Relaxed structures: Fd-3m Ge(110) on F-43m AlP(110)

1 cell of Ge(110) on 1 of AlP(110), with [1-10] along [1-10]; the film is strained by −3.4% and −3.4% in the plane and +2.6% along its normal. The learned potential PET-MAD placed the film on the substrate, for up to three pairs of terminations. DFT then relaxed up to 6 Å on each side of the interface, with the rest of the substrate held and the rest of the film rigid, and the same atoms of each slab alone.

The strained slab of Fd-3m Ge(110) alone (Ge22H2), relaxed in r2SCAN+rVV10:
24
Lattice="3.8633 0 0 0 5.4636 0 0 0 35.84" pbc="T T F"
Ge 1.918 3.329 6.873
Ge 3.849 2.077 7.694
Ge 1.924 4.289 9.238
Ge 3.855 0.289 9.33
Ge 1.925 3.023 11.344
Ge 3.856 1.598 11.397
Ge 3.858 0.272 13.424
Ge 1.926 4.316 13.423
Ge 3.858 1.584 15.476
Ge 1.926 3.004 15.476
Ge 3.858 0.272 17.528
Ge 1.926 4.316 17.528
Ge 3.858 1.584 19.58
Ge 1.926 3.004 19.581
Ge 3.858 0.272 21.633
Ge 1.926 4.316 21.633
Ge 3.858 1.588 23.679
Ge 1.926 3.005 23.681
Ge 3.86 0.282 25.73
Ge 1.929 4.316 25.729
Ge 3.859 1.598 27.769
Ge 1.927 3.004 27.769
H 0.001 0.627 28.962
H 1.926 3.97 28.966
